Relaxed structures from a DFT study of these cases:
- N on O's site near the interface of amorphous HfO2 on amorphous InGaZn4O7
- N on O's site with added H near the interface of amorphous HfO2 on amorphous InGaZn4O7

They can include metastable forms and reference structures, such as a clean host or a free molecule. Learned potentials proposed many of the starting structures, and made any amorphous part.

A periodic cell (Ga11Hf40In11NO156Zn44, charge +3, net moment 2 μB), relaxed in r2SCAN:
263
Lattice="11 0 0 0 11 0 0 0 26.5684" pbc="T T T"
O 4.359 8.573 0.209
O 10.931 7.127 0.605
In 1.412 2.498 0.838
O 2.84 6.466 0.825
O 9.684 9.516 0.848
O 6.755 8.927 0.952
Zn 0.156 10.762 1.014
Zn 7.393 7.087 1.142
O 6.221 5.541 1.348
Zn 5.905 1.773 1.432
O 1.114 4.445 1.446
Zn 2.835 8.39 1.511
O 1.837 9.983 1.608
In 7.955 10.493 1.606
O 5.147 10.968 1.55
O 10.826 1.53 1.985
Zn 4.498 6.012 2.005
Zn 3.32 0.086 2.213
Zn 10.145 8.043 2.151
O 7.76 1.405 2.383
O 2.576 1.919 2.53
O 5.351 3.268 2.505
Zn 5.516 9.1 2.528
O 8.9 4.067 2.692
Zn 6.931 4.32 2.72
Zn 1.718 5.606 2.745
Ga 9.292 2.305 2.792
O 8.529 7.18 2.808
O 4.232 7.745 2.938
O 3.441 5.328 3.622
O 7.067 9.867 3.59
Zn 0.966 1.724 3.659
In 3.779 3.165 3.802
O 0.335 6.27 3.934
O 10.318 9.084 3.94
In 9.139 5.599 4.144
O 4.012 10.609 4.052
Zn 5.856 0.203 4.369
Zn 8.221 8.564 4.395
O 10.051 1.831 4.497
O 7.141 4.896 4.623
O 2.234 8.35 4.629
Ga 3.666 6.999 4.677
Ga 0.46 7.91 4.818
Zn 10.259 10.877 4.799
O 5.183 2.052 4.98
O 1.919 3.13 5.03
O 1.289 0.254 5.153
Ga 2.77 10.032 5.208
Zn 6.49 3.361 5.488
Zn 1.093 4.958 5.529
O 8.44 7.125 5.67
O 5.153 7.388 5.699
O 10.175 4.753 5.916
Zn 6.586 6.129 6.121
O 8.928 10.416 6.109
Zn 9.658 2.878 6.195
O 2.549 6.11 6.156
Ga 1.586 1.772 6.281
O 6.052 10.826 6.378
O 0.182 7.789 6.64
O 7.802 2.397 6.743
Zn 5.43 8.978 6.745
Zn 4.866 1.39 6.756
O 5.374 4.472 6.856
O 3.312 9.468 6.944
Ga 7.703 0.495 6.963
O 3.014 1.187 7.241
Zn 9.938 9.307 7.305
O 0.22 2.285 7.36
In 9.526 6.417 7.352
Zn 2.097 7.703 7.429
Zn 3.72 5.233 7.46
O 7.632 5.538 7.95
N 0.393 10.424 8.03
In 6.605 3.694 8.44
O 6.356 8.348 8.357
Ga 2.891 10.683 8.404
O 5.276 2.051 8.53
O 1.295 9.54 8.639
Zn 0.611 3.81 8.694
O 7.754 0.287 8.765
O 2.584 4.19 8.813
O 10.708 5.485 8.758
O 3.375 7.039 8.834
O 9.347 8.276 8.837
Ga 0.286 1.024 9.223
Zn 3.398 2.484 9.252
Zn 4.655 8.389 9.469
In 6.797 6.505 9.62
O 4.255 10.311 9.616
O 2.115 0.937 9.703
Zn 5.792 0.691 9.779
In 7.664 9.394 9.84
O 10.604 2.592 9.869
O 5.328 4.971 9.972
O 10.158 10.997 10.341
Zn 8.425 1.45 10.361
O 7.398 3.185 10.405
In 3.256 5.592 10.414
In 10.829 9.031 10.434
Ga 10.337 5.955 10.473
O 8.48 6.162 10.89
O 0.629 7.202 10.896
O 6.081 8.049 10.865
O 4.158 2.135 11.044
O 6.994 0.067 11.139
Zn 5.618 3.458 11.372
In 3.317 0.049 11.528
O 8.932 8.951 11.538
Zn 8.476 4.305 11.659
O 10.478 4.608 11.74
Zn 10.826 2.653 11.79
O 1.577 9.84 11.819
O 2.327 4.627 12.044
O 3.725 6.961 12.04
Zn 2.082 8.011 12.125
Zn 9.364 10.753 12.242
O 9.101 1.699 12.305
Zn 2.798 2.715 12.417
Zn 8.303 7.424 12.562
Ga 5.166 8.008 12.595
O 4.719 9.805 12.557
O 1.063 1.865 12.994
Zn 6.376 10.841 12.964
Zn 0.576 5.473 13.12
O 5.156 4.069 13.158
O 3.717 0.999 13.447
O 6.551 7.06 13.411
O 8.197 4.164 13.577
Zn 3.505 5.173 13.591
O 1.379 7.176 13.712
Zn 1.019 10.944 13.708
O 6.551 1.666 13.801
O 10.206 10.037 13.843
Ga 8.277 2.333 13.878
O 9.562 6.705 13.879
Zn 6.49 5.126 13.995
Zn 10.74 8.185 14.309
O 7.16 9.617 14.279
O 2.976 3.27 14.409
Zn 4.069 10.312 14.588
Hf 4.819 2.276 14.692
O 10.946 4.311 14.663
O 4.517 8.253 14.675
O 2.163 9.781 14.847
Hf 1.169 2.751 15.016
O 9.308 1.554 15.186
Hf 9.283 5.304 15.353
O 3.102 5.815 15.407
Hf 2.562 7.767 15.374
Hf 8.741 10.368 15.359
Hf 6.509 7.88 15.512
O 0.981 0.922 15.64
O 7.267 5.937 15.629
O 4.757 0.711 16.01
O 5.133 3.815 16.026
O 0.633 7.949 16.122
O 8.464 8.381 16.107
O 8.208 3.797 16.241
O 7.533 0.477 16.553
O 10.255 10.03 16.598
O 1.869 3.368 16.844
Hf 1.31 10.308 16.869
O 5.336 6.55 17.012
O 5.859 9.102 17.002
Hf 3.415 4.706 17.096
Hf 8.742 2.089 17.209
O 9.806 6.048 17.154
O 2.895 8.782 17.156
Hf 6.598 4.725 17.378
Hf 10.081 8.062 17.436
Hf 5.833 0.067 17.654
O 1.943 0.709 18.106
O 10.249 3.526 18.079
Hf 4.45 7.923 18.18
O 10.131 1.038 18.317
O 7.231 2.846 18.316
O 2.962 6.236 18.36
Hf 0.91 2.319 18.524
O 4.873 4.256 18.5
O 0.325 9.386 18.623
O 7.669 5.827 18.776
O 8.755 8.637 18.939
O 7.463 0.242 19.016
O 4.716 9.87 18.963
O 5.083 1.48 19.221
Hf 9.555 5.106 19.199
O 2.285 3.779 19.301
O 0.285 6.835 19.379
Hf 9.335 10.594 19.558
O 5.592 7.396 19.844
Hf 4.163 3.212 20.08
Hf 1.836 5.655 20.119
Hf 7.174 1.952 20.274
Hf 7.631 7.635 20.28
O 8.617 3.603 20.385
Hf 1.033 8.731 20.357
O 0.597 1.972 20.53
O 2.371 10.276 20.545
Hf 4.333 10.941 20.557
O 2.707 7.552 20.704
O 10.917 4.659 20.765
O 8.934 1.081 20.871
O 8.941 6.363 20.99
O 5.885 3.378 21.114
O 10.848 10.303 21.054
O 3.305 1.639 21.182
O 3.599 5.023 21.216
O 8.309 9.481 21.308
O 6.14 0.487 21.442
Hf 9.973 2.698 21.563
Hf 4.662 7.331 21.678
Hf 1.561 0.673 21.808
O 4.679 9.4 21.903
O 10.933 7.953 22.086
O 6.682 7.93 22.17
O 1.387 5.905 22.368
Hf 10.223 5.857 22.472
O 7.861 2.5 22.743
O 5.739 5.843 22.706
Hf 6.568 9.983 22.69
Hf 9.842 9.804 22.824
Hf 6.51 4.01 22.95
O 10.837 1.125 22.963
O 1.778 3.282 23.026
O 1.665 9.699 22.998
O 10.309 3.89 23.2
Hf 3.003 4.715 23.174
O 3.551 7.182 23.412
Hf 1.535 7.709 23.448
O 8.26 5.387 23.528
O 4.625 3.441 23.641
O 8.255 10.808 23.604
O 2.366 0.977 23.766
O 8.829 8.178 23.777
Hf 7.072 7.039 24.115
O 5.706 0.571 24.251
Hf 0.561 2.444 24.458
O 10.983 6.681 24.536
O 6.035 8.852 24.53
Hf 7.712 1.421 24.658
O 10.78 9.616 24.708
Hf 4.033 1.831 24.811
Zn 9.094 4.046 24.836
O 7.131 3.503 25.029
O 2.503 5.583 24.984
Hf 1.825 10.405 24.974
O 9.502 2.101 25.123
O 5.562 6.099 25.315
O 2.145 8.385 25.291
Hf 3.856 7.117 25.542
O 2.421 2.831 25.637
Hf 9.831 8.071 25.638
O 10.96 4.056 25.706
O 3.646 10.987 25.77
O 8.169 6.984 25.928
O 0.785 0.843 26.019
Hf 5.531 10.13 26.085
Zn 5.902 4.419 26.303
Hf 0.992 5.626 26.344
O 7.24 0.359 26.355
O 5.173 2.606 26.352

A periodic cell (Ga11Hf40In11NO156Zn44, charge +2, net moment 1 μB), relaxed in r2SCAN:
263
Lattice="11 0 0 0 11 0 0 0 26.5684" pbc="T T T"
O 4.36 8.585 0.205
O 10.927 7.142 0.606
In 1.462 2.514 0.815
O 2.841 6.474 0.817
O 9.681 9.541 0.832
O 6.778 8.94 0.921
Zn 0.161 10.778 1.004
Zn 7.386 7.084 1.126
O 6.216 5.537 1.342
Zn 5.897 1.779 1.396
O 1.132 4.452 1.436
Zn 2.834 8.403 1.5
O 1.828 9.991 1.626
In 7.953 10.523 1.587
O 5.158 10.959 1.565
O 10.848 1.556 1.972
Zn 4.505 6.04 1.998
Zn 10.124 8.065 2.133
Zn 3.325 0.087 2.198
O 7.788 1.423 2.391
O 2.598 1.93 2.512
O 5.409 3.243 2.549
Zn 5.536 9.098 2.497
O 8.933 4.096 2.675
Zn 6.96 4.329 2.705
Zn 1.719 5.624 2.734
Ga 9.314 2.332 2.773
O 8.519 7.193 2.803
O 4.241 7.767 2.933
Zn 0.979 1.727 3.625
O 3.439 5.357 3.625
O 7.071 9.882 3.572
In 3.807 3.187 3.78
O 0.336 6.292 3.93
O 10.306 9.118 3.897
O 3.99 10.652 4.049
In 9.139 5.624 4.138
Zn 5.843 0.214 4.337
Zn 8.224 8.599 4.412
O 10.072 1.864 4.493
O 7.17 4.851 4.632
O 2.223 8.374 4.573
Ga 3.644 7.025 4.675
Ga 0.451 7.953 4.786
Zn 10.243 10.902 4.772
O 5.151 2.045 5.018
O 1.948 3.184 4.966
O 1.28 0.271 5.169
Ga 2.77 10.036 5.201
Zn 6.48 3.331 5.491
Zn 1.094 5.012 5.529
O 8.383 7.122 5.652
O 5.139 7.365 5.697
O 10.177 4.801 5.924
Zn 6.578 6.105 6.089
O 8.968 10.382 6.108
Ga 1.695 1.829 6.197
Zn 9.65 2.936 6.155
O 2.513 6.173 6.195
O 6.073 10.796 6.334
O 0.12 7.888 6.592
O 7.835 2.371 6.745
Zn 5.413 8.962 6.739
Zn 4.846 1.294 6.769
Ga 7.725 0.458 6.938
O 5.382 4.487 6.861
O 3.342 9.458 6.903
O 2.986 1.12 7.248
O 0.368 2.473 7.286
In 9.484 6.5 7.348
Zn 10.1 9.394 7.409
Zn 3.772 5.348 7.473
Zn 2.046 7.751 7.539
O 7.646 5.508 7.979
In 6.593 3.674 8.437
O 6.345 8.336 8.358
Ga 2.697 10.533 8.41
O 5.26 2.035 8.524
N 10.272 10.997 8.596
O 7.564 0.255 8.745
Zn 0.716 4.055 8.717
O 1.362 9.263 8.699
O 2.651 4.198 8.829
O 10.721 5.633 8.765
O 3.473 6.965 8.83
O 9.346 8.219 8.824
Ga 0.388 1.448 8.923
Zn 3.399 2.436 9.2
Zn 4.657 8.392 9.487
O 2.015 0.939 9.611
In 6.777 6.493 9.613
O 4.151 10.289 9.617
Zn 5.736 0.527 9.651
In 7.732 9.345 9.812
O 10.664 2.777 9.867
O 9.893 10.832 9.919
O 5.351 4.937 10.011
In 0.018 8.997 10.325
Zn 8.213 1.393 10.446
O 7.374 3.163 10.432
In 3.299 5.584 10.45
Ga 10.306 5.984 10.504
O 8.454 6.172 10.909
O 6.116 8.052 10.873
O 4.072 2.115 11.039
O 0.631 7.151 11.016
O 6.942 10.986 11.134
Zn 5.573 3.404 11.377
In 3.315 0.041 11.54
O 9.065 8.936 11.502
Zn 8.454 4.316 11.644
Zn 10.798 2.648 11.776
O 10.447 4.611 11.758
O 1.544 9.865 11.825
O 3.73 7 12.021
O 2.333 4.638 12.072
Zn 2.082 8.026 12.18
O 9.117 1.536 12.272
Zn 2.749 2.709 12.41
Zn 9.206 10.604 12.397
Zn 8.333 7.442 12.566
Ga 5.189 7.998 12.597
O 4.701 9.785 12.569
O 1.028 1.849 12.98
Zn 6.333 10.834 12.98
Zn 0.581 5.481 13.105
O 5.149 4.054 13.168
O 6.577 7.057 13.414
O 3.714 0.979 13.455
O 8.201 4.1 13.551
Zn 3.489 5.126 13.648
Zn 1.005 10.922 13.723
O 6.543 1.659 13.774
O 1.408 7.157 13.757
Ga 8.289 2.275 13.862
O 9.567 6.689 13.889
O 10.222 9.989 13.913
Zn 6.51 5.11 13.962
O 7.245 9.618 14.22
O 2.954 3.236 14.398
Zn 10.759 8.141 14.367
O 10.945 4.296 14.649
Zn 4.064 10.301 14.612
Hf 4.81 2.272 14.694
O 4.545 8.24 14.688
O 2.172 9.745 14.841
Hf 1.143 2.721 15.011
O 9.328 1.534 15.179
Hf 9.288 5.277 15.354
O 3.11 5.788 15.447
Hf 2.595 7.746 15.408
Hf 8.757 10.329 15.424
Hf 6.524 7.849 15.538
O 0.99 0.882 15.624
O 7.267 5.901 15.606
O 4.764 0.707 16.009
O 5.094 3.793 16.044
O 8.472 8.354 16.133
O 8.2 3.771 16.225
O 0.669 7.929 16.165
O 7.536 0.482 16.551
O 10.277 9.993 16.65
O 1.842 3.34 16.823
Hf 1.333 10.291 16.887
O 5.386 6.59 17.007
O 5.883 9.124 16.999
Hf 3.382 4.674 17.15
O 9.816 6.029 17.135
Hf 8.736 2.09 17.228
O 2.933 8.806 17.16
Hf 6.599 4.716 17.377
Hf 10.134 8.025 17.498
Hf 5.841 0.087 17.672
O 1.954 0.715 18.099
O 10.243 3.52 18.068
Hf 4.482 7.938 18.191
O 10.147 1.033 18.304
O 7.234 2.86 18.327
O 2.98 6.266 18.355
Hf 0.903 2.316 18.522
O 4.881 4.28 18.509
O 0.382 9.375 18.649
O 7.672 5.813 18.74
O 8.769 8.656 18.941
O 7.476 0.276 19.018
O 4.734 9.884 18.973
O 5.086 1.496 19.219
O 2.302 3.821 19.232
Hf 9.55 5.114 19.192
O 0.259 6.831 19.322
Hf 9.341 10.609 19.569
O 5.605 7.415 19.857
Hf 4.172 3.235 20.097
Hf 1.819 5.673 20.12
Hf 7.183 1.977 20.32
Hf 7.639 7.689 20.31
O 8.632 3.624 20.381
Hf 1.055 8.775 20.406
O 0.61 1.998 20.519
O 2.38 10.313 20.561
Hf 4.341 10.967 20.564
O 2.703 7.554 20.709
O 10.924 4.676 20.756
O 8.956 1.106 20.864
O 8.947 6.391 20.949
O 5.884 3.416 21.113
O 10.851 10.332 21.059
O 3.315 1.67 21.176
O 3.552 4.992 21.229
O 8.316 9.507 21.302
O 6.14 0.51 21.448
Hf 9.988 2.729 21.568
Hf 4.662 7.358 21.703
Hf 1.569 0.719 21.831
O 4.679 9.428 21.904
O 10.92 7.964 22.088
O 6.683 7.966 22.186
O 1.373 5.91 22.371
Hf 10.186 5.879 22.475
O 7.83 2.515 22.69
O 5.715 5.872 22.702
Hf 6.553 10.023 22.731
Hf 9.842 9.859 22.842
O 1.704 3.227 22.95
O 10.823 1.124 22.953
Hf 6.514 4.049 22.978
O 1.649 9.693 22.985
O 10.267 3.917 23.206
Hf 2.926 4.65 23.172
O 3.552 7.256 23.421
O 8.252 5.473 23.456
Hf 1.524 7.707 23.462
O 4.599 3.452 23.632
O 8.246 10.859 23.591
O 2.378 0.968 23.763
O 8.808 8.248 23.803
Hf 7.071 7.055 24.12
O 5.691 0.566 24.251
Hf 0.497 2.45 24.474
O 10.954 6.702 24.534
O 6.021 8.871 24.538
Hf 7.727 1.497 24.657
O 10.778 9.652 24.715
Hf 4.046 1.856 24.848
Zn 9.085 4.124 24.89
O 2.467 5.627 24.943
O 7.139 3.562 24.986
Hf 1.831 10.416 24.967
O 9.513 2.064 25.12
O 5.556 6.116 25.317
O 2.123 8.398 25.306
Hf 3.857 7.132 25.531
O 2.36 2.894 25.558
Hf 9.822 8.101 25.636
O 10.922 4.093 25.714
O 3.634 10.997 25.793
O 8.184 6.971 25.922
O 0.814 0.858 26.031
Hf 5.526 10.157 26.08
Zn 5.875 4.386 26.284
Hf 0.981 5.644 26.339
O 7.21 0.424 26.362
O 5.051 2.603 26.391

A periodic cell (Ga11Hf40In11NO156Zn44, charge +1), relaxed in r2SCAN:
263
Lattice="11 0 0 0 11 0 0 0 26.5684" pbc="T T T"
O 4.353 8.58 0.204
O 10.926 7.133 0.603
In 1.439 2.502 0.831
O 2.842 6.459 0.817
O 9.676 9.527 0.843
O 6.755 8.926 0.947
Zn 0.155 10.767 1.019
Zn 7.366 7.074 1.123
O 6.205 5.521 1.34
Zn 5.855 1.795 1.442
O 1.117 4.446 1.441
Zn 2.838 8.387 1.512
O 5.155 10.965 1.545
O 1.837 9.983 1.612
In 7.939 10.511 1.59
O 10.836 1.544 1.984
Zn 4.49 6 2.02
Zn 10.12 8.043 2.137
Zn 3.32 0.095 2.195
O 7.758 1.417 2.383
O 2.585 1.935 2.534
Zn 5.504 9.107 2.525
O 5.35 3.267 2.574
O 8.904 4.073 2.682
Zn 6.931 4.319 2.719
Ga 9.295 2.31 2.785
Zn 1.704 5.598 2.753
O 8.516 7.16 2.795
O 4.227 7.738 2.937
O 7.074 9.87 3.582
Zn 0.971 1.753 3.663
O 3.414 5.337 3.653
In 3.766 3.172 3.847
O 0.318 6.27 3.925
O 10.295 9.097 3.911
O 4.034 10.591 4.007
In 9.133 5.588 4.152
Zn 5.859 0.21 4.366
Zn 8.196 8.531 4.361
O 10.053 1.845 4.491
O 7.142 4.862 4.633
O 2.213 8.37 4.593
Ga 3.634 7.018 4.7
Ga 0.444 7.922 4.789
Zn 10.282 10.885 4.777
O 5.143 2.033 5.027
O 1.322 0.273 5.105
O 1.906 3.132 5.07
Ga 2.793 10.037 5.183
Zn 6.448 3.349 5.508
Zn 1.093 4.985 5.571
O 8.39 7.107 5.65
O 5.151 7.384 5.68
O 10.174 4.75 5.927
Zn 6.564 6.114 6.109
Zn 9.658 2.873 6.199
O 2.503 6.184 6.202
O 9.008 10.493 6.151
Ga 1.586 1.733 6.305
O 6.095 10.821 6.354
O 0.084 7.793 6.578
O 7.798 2.416 6.749
Zn 5.42 8.977 6.745
Zn 4.838 1.304 6.789
O 5.34 4.498 6.869
O 3.42 9.534 6.875
Ga 7.721 0.517 6.958
O 2.994 1.192 7.314
Zn 9.981 9.332 7.31
O 0.201 2.228 7.378
In 9.498 6.436 7.35
Zn 3.703 5.314 7.494
Zn 1.987 7.804 7.553
O 0.504 10.471 7.894
O 7.621 5.528 7.957
In 6.577 3.695 8.445
O 6.359 8.351 8.358
Ga 2.804 10.599 8.43
O 5.275 2.043 8.535
Zn 0.585 3.791 8.722
N 1.326 9.4 8.679
O 7.724 0.284 8.757
O 2.558 4.189 8.833
O 10.7 5.489 8.755
O 3.416 7.014 8.846
O 9.337 8.264 8.788
Ga 0.249 0.973 9.18
Zn 3.359 2.446 9.216
Zn 4.663 8.41 9.47
In 6.784 6.508 9.616
O 4.254 10.329 9.619
Zn 5.82 0.643 9.732
O 2.053 0.946 9.73
O 10.545 2.554 9.848
In 7.723 9.383 9.831
O 5.33 4.964 9.993
In 10.952 9.021 10.317
O 10.113 10.968 10.281
Zn 8.443 1.439 10.355
O 7.385 3.163 10.412
In 3.252 5.587 10.431
Ga 10.331 5.954 10.476
O 8.47 6.146 10.885
O 6.096 8.055 10.867
O 4.115 2.153 11.04
O 0.623 7.158 10.982
O 7.013 0.044 11.13
Zn 5.602 3.433 11.37
In 3.325 0.061 11.515
O 9.01 8.91 11.5
Zn 8.473 4.285 11.641
O 10.473 4.58 11.724
Zn 10.82 2.623 11.762
O 1.605 9.863 11.903
O 3.729 6.97 12.049
O 2.322 4.641 12.071
Zn 2.08 8.018 12.16
Zn 9.431 10.704 12.203
O 9.115 1.655 12.312
Zn 2.777 2.719 12.407
Zn 8.328 7.426 12.542
Ga 5.179 8.01 12.586
O 4.73 9.807 12.567
Zn 6.399 10.836 12.95
O 1.055 1.865 12.988
Zn 0.579 5.475 13.091
O 5.159 4.066 13.166
O 6.57 7.069 13.405
O 3.724 0.998 13.451
O 8.204 4.149 13.567
Zn 3.504 5.161 13.619
O 1.394 7.165 13.747
Zn 1.048 10.919 13.695
O 6.556 1.662 13.799
Ga 8.289 2.315 13.867
O 9.569 6.696 13.877
O 10.216 10.025 13.853
Zn 6.507 5.132 13.967
Zn 10.749 8.173 14.313
O 7.167 9.619 14.283
O 2.969 3.261 14.404
Zn 4.084 10.308 14.578
Hf 4.819 2.273 14.687
O 10.948 4.309 14.654
O 4.527 8.241 14.686
O 2.189 9.772 14.874
Hf 1.157 2.737 15
O 9.318 1.557 15.192
Hf 9.287 5.294 15.346
O 3.106 5.802 15.436
Hf 2.579 7.759 15.398
Hf 8.752 10.367 15.356
Hf 6.518 7.878 15.515
O 0.986 0.903 15.622
O 7.269 5.929 15.614
O 4.768 0.713 16.013
O 5.111 3.803 16.041
O 0.644 7.963 16.138
O 8.476 8.377 16.102
O 8.204 3.792 16.239
O 7.54 0.477 16.551
O 10.255 10.03 16.609
O 1.855 3.351 16.83
Hf 1.313 10.302 16.867
O 5.36 6.566 17.014
O 5.873 9.11 17.005
Hf 3.399 4.683 17.124
O 9.815 6.05 17.14
Hf 8.736 2.09 17.219
O 2.904 8.78 17.179
Hf 6.597 4.723 17.373
Hf 10.089 8.061 17.447
Hf 5.843 0.077 17.66
O 1.946 0.711 18.096
O 10.251 3.529 18.069
Hf 4.468 7.926 18.188
O 10.14 1.042 18.308
O 7.231 2.854 18.324
O 2.975 6.242 18.364
Hf 0.908 2.318 18.52
O 4.88 4.267 18.509
O 0.325 9.394 18.635
O 7.67 5.819 18.752
O 8.745 8.651 18.925
O 7.473 0.264 19.017
O 4.729 9.876 18.967
O 5.083 1.486 19.219
Hf 9.551 5.114 19.189
O 2.298 3.796 19.263
O 0.29 6.848 19.362
Hf 9.344 10.601 19.557
O 5.599 7.405 19.855
Hf 4.172 3.22 20.091
Hf 1.831 5.662 20.122
Hf 7.183 1.966 20.308
Hf 7.635 7.673 20.297
O 8.63 3.618 20.376
Hf 1.036 8.745 20.373
O 0.609 1.983 20.521
O 2.373 10.29 20.547
Hf 4.335 10.95 20.558
O 2.707 7.553 20.708
O 10.922 4.669 20.753
O 8.955 1.094 20.859
O 8.954 6.388 20.948
O 5.883 3.398 21.117
O 10.852 10.314 21.055
O 3.311 1.65 21.181
O 3.573 5.003 21.226
O 8.319 9.492 21.297
O 6.138 0.496 21.442
Hf 9.985 2.716 21.562
Hf 4.661 7.345 21.696
Hf 1.567 0.692 21.822
O 4.674 9.416 21.905
O 10.924 7.962 22.088
O 6.681 7.956 22.18
O 1.379 5.908 22.369
Hf 10.197 5.867 22.468
O 7.841 2.506 22.688
O 5.72 5.859 22.703
Hf 6.551 10.013 22.726
Hf 9.837 9.846 22.832
O 10.826 1.119 22.946
O 1.73 3.25 22.977
Hf 6.524 4.035 22.976
O 1.663 9.695 22.993
O 10.279 3.905 23.199
Hf 2.957 4.67 23.173
O 3.55 7.227 23.419
O 8.259 5.462 23.455
Hf 1.527 7.707 23.454
O 4.611 3.448 23.643
O 8.245 10.85 23.579
O 2.356 0.975 23.773
O 8.809 8.236 23.798
Hf 7.072 7.045 24.113
O 5.692 0.559 24.248
Hf 0.517 2.438 24.468
O 10.961 6.695 24.532
O 6.022 8.86 24.535
Hf 7.733 1.481 24.659
O 10.777 9.64 24.71
Hf 4.043 1.853 24.854
Zn 9.097 4.104 24.88
O 7.148 3.55 24.985
O 2.478 5.607 24.956
Hf 1.828 10.409 24.975
O 9.521 2.054 25.11
O 5.558 6.108 25.316
O 2.125 8.386 25.301
Hf 3.857 7.122 25.538
O 2.368 2.87 25.591
Hf 9.823 8.092 25.633
O 10.933 4.079 25.711
O 3.636 10.988 25.783
O 8.178 6.973 25.923
O 0.806 0.844 26.039
Hf 5.528 10.149 26.079
O 7.238 0.374 26.337
Zn 5.883 4.376 26.279
Hf 0.986 5.634 26.341
O 5.071 2.586 26.393
